Relaxed crystal structures

SiS (Cmc21), relaxed in rev-vdW-DF2:
{"group": "Cmc2_1", "cell": {"a": 3.329, "b": 13.451, "c": 3.947}, "sites": [["Si", "4a", 0, 0.0489, 0], ["S", "4a", 0, 0.3483, 0.461]]}

GeTe (Fm-3m), no spin, relaxed in rev-vdW-DF2:
{"group": "Fm-3m", "cell": {"a": 5.983}, "sites": [["Ge", "4a", 0, 0, 0], ["Te", "4b", 0.5, 0.5, 0.5]]}
